Relaxed point defects in Ga2AlAsTe3 (Pc)

Each is one defect in a periodic cell, named by the atoms that it adds and removes. Nearby atoms may have rearranged, and its site needn't be the most stable one. Unless it was free, the lattice is the bulk crystal's, which may come from another functional.

Al in place of one Te atom (Al9As8Ga16Te23, charge -1), loosely relaxed in r2SCAN+rVV10:
56
Lattice="4.7792 -8.2565 6.7381 4.7792 8.2565 6.7381 -4.7223 0 13.4363" pbc="T T T"
Te 0.023 -0.94 2.299
Al 2.35 3.091 3.471
As 2.464 -5.148 5.946
Te 2.624 -0.999 5.967
As 2.543 3.174 5.961
Ga 1.21 1.209 6.609
Al 1.286 -3.161 6.824
Ga 4.692 -5.549 7.16
Te 4.678 -1.056 9.14
As 1.269 -3.071 9.304
Te 1.357 1.008 9.269
As 1.29 5.161 9.285
Te 4.715 2.929 9.403
Al 4.658 -5.441 9.703
Ga -0.091 -1.158 10.031
Ga 7.054 -1.189 10.031
Ga 3.666 -3.247 10.144
Al 0.091 3.174 10.147
Ga 3.655 5.259 10.082
Al 7.206 3.15 10.22
Te 3.745 -6.93 11.964
Te 3.458 1.004 12.456
As 0.108 -5.128 12.614
As 0.063 3.137 12.632
Te 0.24 -0.993 12.691
Te 7.349 -0.968 12.698
Te 3.571 5.457 12.726
Te 3.539 -2.725 12.815
Ga 5.848 1.19 13.325
Ga 2.504 -5.058 13.364
Ga -1.267 1.137 13.4
Ga 2.433 3.146 13.401
Al -1.073 -3.152 13.515
Al 6.047 -3.133 13.538
Te 2.327 7.294 15.827
Te 2.399 -5.42 15.994
As -1.083 -3.164 16.005
Te 2.29 -1.03 15.993
Te -0.895 0.991 16.045
Te 6.107 1.028 16.006
Te 2.346 2.914 16.042
As -1.128 5.081 16.021
Ga -2.344 -1.15 16.741
Ga 4.708 -1.164 16.797
Ga 1.225 5.188 16.785
Ga 1.25 -3.189 16.92
Al 4.841 3.214 16.864
Te 1.199 -7.296 19.085
Te 1.186 0.972 19.192
Te 1.201 5.372 19.443
Te 5 -1.015 19.458
Te 1.086 -3.153 19.576
Ga 3.557 1.155 20.123
Ga 0.148 3.075 20.209
Al 3.613 -3.169 20.275
Te 3.786 1.002 22.784

Al in place of one Te atom (Al9As8Ga16Te23, charge -3), loosely relaxed in r2SCAN+rVV10:
56
Lattice="4.7792 -8.2565 6.7381 4.7792 8.2565 6.7381 -4.7223 0 13.4363" pbc="T T T"
Te 0.063 -1.033 2.372
As 2.314 3.195 5.944
As 2.459 -5.121 5.966
Te 2.529 -1.015 6.039
Ga 1.096 1.16 6.678
Al 1.25 -3.145 6.83
Te 4.824 -0.958 9.103
Te 4.796 2.798 9.2
As 1.266 -3.127 9.305
As 1.262 5.133 9.33
Te 4.719 -5.338 9.375
Te 1.371 0.996 9.352
Ga 3.709 5.124 9.955
Ga 3.656 -3.046 10.051
Ga -0.081 -1.178 10.07
Ga 7.163 -1.121 10.156
Al 0.076 3.157 10.196
Te 3.563 1.032 12.425
Te 3.498 -7.25 12.475
Te -3.318 1.018 12.633
Te 3.594 5.4 12.594
Te 3.504 -2.831 12.7
Te 0.18 -1.031 12.694
As 0.096 3.143 12.656
Te 7.36 -1.007 12.825
Ga 2.467 3.17 13.339
Ga 2.362 -5.137 13.391
Al -1.097 -3.193 13.515
Ga 5.904 1.17 13.454
Al 5.965 -3.117 13.608
Ga -0.985 1.213 13.894
Te 2.392 7.214 15.714
Te 2.338 -1.035 15.761
As -1.135 -3.198 16.005
Te 2.411 2.926 15.957
As -1.132 5.139 16.019
Te 2.377 -5.367 16.054
Te 6.158 0.993 16.114
Al -0.829 1.005 16.362
Ga -2.213 -1.016 16.704
Ga 1.212 -3.115 16.782
Ga 4.68 -1.16 16.847
Ga 1.243 5.173 16.752
Al -2.221 3.055 16.882
Al 4.861 3.167 16.962
Te 0.877 1.036 18.534
Te 1.163 -2.883 19.431
As 4.764 3.042 19.417
Te 1.166 5.327 19.393
Te 4.846 -0.936 19.472
Ga -0.01 2.997 19.955
Ga 0.128 -5.215 20.174
Al 3.686 -3.139 20.264
Ga 3.062 1.153 20.381
Te 4.012 0.957 23.156
Al 2.542 3.061 23.649

Te in place of one As atom (Al16As15Ga32Te49, charge +1), relaxed in r2SCAN+rVV10:
112
Lattice="4.7223 8.2565 -13.4363 -4.7223 8.2565 13.4363 14.2807 8.2565 0.0399" pbc="T T T"
Te 4.673 7.267 -11.083
Ga 14.2 15.36 -10.07
Ga 10.982 13.413 -9.973
Al 7.047 11.247 -9.908
Te 3.497 9.253 -7.735
Te 3.479 5.383 -7.455
As 7.156 11.377 -7.454
As 14.308 11.385 -7.473
Te 10.624 13.648 -7.387
Te 14.456 15.518 -7.415
Ga 5.83 9.397 -6.711
Ga 2.393 11.333 -6.732
Ga 9.546 11.322 -6.698
Ga 12.982 17.671 -6.717
Al 5.951 13.363 -6.606
Al 13.138 13.368 -6.586
Te 2.309 7.282 -4.362
Te 9.444 15.519 -4.357
Te 9.448 7.271 -4.34
Te 6.13 9.251 -4.066
Te 2.297 11.128 -4.096
Te 9.433 11.127 -4.064
As 5.981 13.386 -4.125
As 13.127 13.381 -4.111
Te 13.267 17.503 -4.06
Ga 1.224 5.174 -3.407
Ga 4.666 7.099 -3.401
Ga 1.22 13.429 -3.376
Ga 8.357 13.429 -3.351
Ga 4.655 15.357 -3.374
Ga 11.802 15.354 -3.375
Al 4.788 11.402 -3.26
Al 11.932 11.402 -3.243
Al 11.937 19.659 -3.245
Te 1.12 9.238 -1.003
Te 8.265 9.24 -0.969
Te 8.272 17.492 -0.972
Te 1.099 5.377 -0.766
As 4.802 11.384 -0.774
As 11.933 11.385 -0.759
As 11.946 19.64 -0.759
Te 8.265 5.381 -0.723
Te 4.96 7.272 -0.734
Te 1.119 13.633 -0.738
Te 8.25 13.634 -0.717
Te 4.944 15.512 -0.715
Te 12.069 15.509 -0.716
Al 3.613 5.104 -0.104
Ga 0.027 3.07 -0.034
Ga 3.466 9.422 -0.026
Ga 10.62 9.41 0.006
Ga 0.038 11.338 -0.016
Ga 7.175 11.338 0.009
Ga 3.464 17.654 -0.028
Ga 10.625 17.674 0.004
Ga 7.199 19.6 -0.006
Al 3.609 13.362 0.1
Al 10.742 13.362 0.116
Al 10.759 21.619 0.116
Te -0.116 7.251 2.272
Te 7.126 7.272 2.363
Te 7.085 15.522 2.365
Te -0.122 2.864 2.606
Te 3.629 5.154 2.604
Te -0.056 11.132 2.623
Te 7.069 11.129 2.644
As 3.631 13.389 2.585
As 10.744 13.381 2.602
Te 3.764 17.492 2.641
Te 7.11 19.344 2.642
As 10.773 21.637 2.602
Te 3.767 9.275 2.65
Te 10.913 9.257 2.664
Te 10.92 17.498 2.659
Ga -1.136 13.431 3.346
Ga -1.174 5.173 3.358
Ga 2.124 7.337 3.438
Ga 6.001 13.432 3.371
Ga 2.292 15.335 3.352
Ga 9.432 15.359 3.361
Al 2.43 11.432 3.464
Al 9.563 11.398 3.479
Al 9.609 19.646 3.481
Te -1.224 9.241 5.72
Te 5.911 9.248 5.732
Te 5.911 17.505 5.724
As 2.446 11.39 5.946
Te -1.255 5.388 5.986
Te 2.583 7.271 6.035
As 9.579 11.385 5.962
Te 5.896 13.638 6.005
Te 2.586 15.517 6.006
Te 9.718 15.519 6.016
Ga 1.111 9.441 6.728
Ga -2.318 11.341 6.696
Ga 4.82 11.339 6.726
Ga 8.259 17.673 6.722
Al 1.251 13.367 6.815
Al 8.391 13.366 6.838
Te -2.414 7.268 9.07
Te -2.419 11.129 9.333
As 1.266 13.382 9.3
As 8.403 13.384 9.322
Te 1.416 9.249 9.369
Te 4.719 11.126 9.362
Te 8.538 17.51 9.377
Ga 3.643 13.426 10.074
Ga 7.077 15.351 10.08
Al 0.079 11.396 10.155
Te -3.601 9.238 12.422
As 0.097 11.351 12.641
Te 7.362 15.516 12.74

As in place of one Te atom (Al16As17Ga32Te47, charge -1), relaxed in r2SCAN+rVV10:
112
Lattice="4.7223 8.2565 -13.4363 -4.7223 8.2565 13.4363 14.2807 8.2565 0.0399" pbc="T T T"
Te 4.667 7.288 -11.074
Al 6.954 11.406 -10.064
Ga 10.686 13.422 -10.075
Ga 14.163 15.368 -10.086
Te 3.49 9.244 -7.719
Te 3.483 5.378 -7.457
As 7.151 11.395 -7.544
As 14.309 11.385 -7.471
Te 10.62 13.624 -7.435
Te 14.439 15.513 -7.419
Ga 5.841 9.44 -6.752
Ga 9.511 11.333 -6.731
Ga 2.424 11.354 -6.748
Ga 12.99 17.68 -6.719
Al 5.963 13.355 -6.633
Al 13.113 13.361 -6.593
Te 2.311 7.256 -4.36
Te 9.458 7.27 -4.348
Te 9.458 15.526 -4.344
Te 6.129 9.257 -4.086
Te 2.309 11.141 -4.104
Te 9.458 11.142 -4.08
As 5.993 13.386 -4.142
As 13.135 13.382 -4.105
Te 13.268 17.512 -4.057
Ga 4.661 7.105 -3.375
Ga 1.234 13.438 -3.374
Ga 8.366 13.431 -3.357
Ga 4.665 15.35 -3.373
Ga 1.22 5.176 -3.324
Al 4.802 11.409 -3.266
Ga 11.805 15.349 -3.347
Al 11.951 11.408 -3.203
Al 11.943 19.665 -3.241
Te 8.286 9.246 -0.971
Te 1.135 9.251 -1.009
Te 8.278 17.508 -0.988
As 4.799 3.13 -0.767
As 4.808 11.387 -0.779
As 11.954 19.645 -0.754
Te 1.11 5.363 -0.7
Te 8.265 5.378 -0.715
Te 4.949 7.262 -0.719
As 12.005 11.388 -0.72
Te 8.273 13.631 -0.719
Te 1.127 13.653 -0.733
Te 4.95 15.523 -0.715
Te 12.088 15.513 -0.69
Ga 3.483 9.417 -0.016
Ga 10.641 9.448 0.008
Ga 0.054 11.347 -0.021
Ga 7.186 11.339 0
Ga 3.461 17.67 -0.004
Ga 10.629 17.671 0.002
Ga 7.173 19.595 0.004
Al 3.6 5.116 0.106
Al 10.768 13.34 0.133
Al 3.624 13.37 0.096
Al 10.762 21.626 0.12
Ga 0.07 3.068 0.245
Te -0.073 7.255 2.406
Te 7.079 7.257 2.379
Te 7.108 15.527 2.388
As 3.594 5.101 2.587
Te 3.768 9.256 2.643
Te -0.052 11.137 2.619
Te 7.1 11.136 2.639
As 3.629 13.393 2.583
As 10.835 13.374 2.611
Te 3.733 17.543 2.649
Te 7.078 19.391 2.643
As 10.766 21.643 2.607
As -0.077 2.84 2.651
Te 10.93 9.253 2.669
Te 10.908 17.514 2.661
Ga -0.989 4.987 3.257
Ga 2.292 7.087 3.321
Ga -1.132 13.44 3.337
Ga 9.476 15.321 3.347
Ga 2.305 15.375 3.326
Ga 6.009 13.43 3.357
Al 2.443 11.409 3.452
Al 9.605 11.42 3.463
Al 9.572 19.662 3.476
Te 5.913 9.246 5.736
Te -1.232 9.251 5.712
Te 5.909 17.503 5.727
Te -1.223 5.362 5.911
As 2.445 11.388 5.941
Te 2.582 7.259 5.995
As 9.597 11.388 5.957
Te 5.909 13.636 5.998
Te 2.579 15.52 5.992
Te 9.727 15.519 6.015
Ga 1.122 9.411 6.695
Ga -2.319 11.34 6.714
Ga 4.822 11.341 6.719
Ga 8.255 17.671 6.722
Al 1.255 13.372 6.815
Al 8.406 13.364 6.832
Te -2.401 7.271 9.066
As 1.263 13.387 9.303
As 8.414 13.387 9.321
Te 1.401 9.257 9.357
Te -2.424 11.138 9.352
Te 4.724 11.14 9.36
Te 8.547 17.51 9.381
Ga 3.64 13.437 10.081
Ga 7.085 15.355 10.083
Al 0.071 11.407 10.184
Te -3.604 9.298 12.453
Te 7.366 15.519 12.74
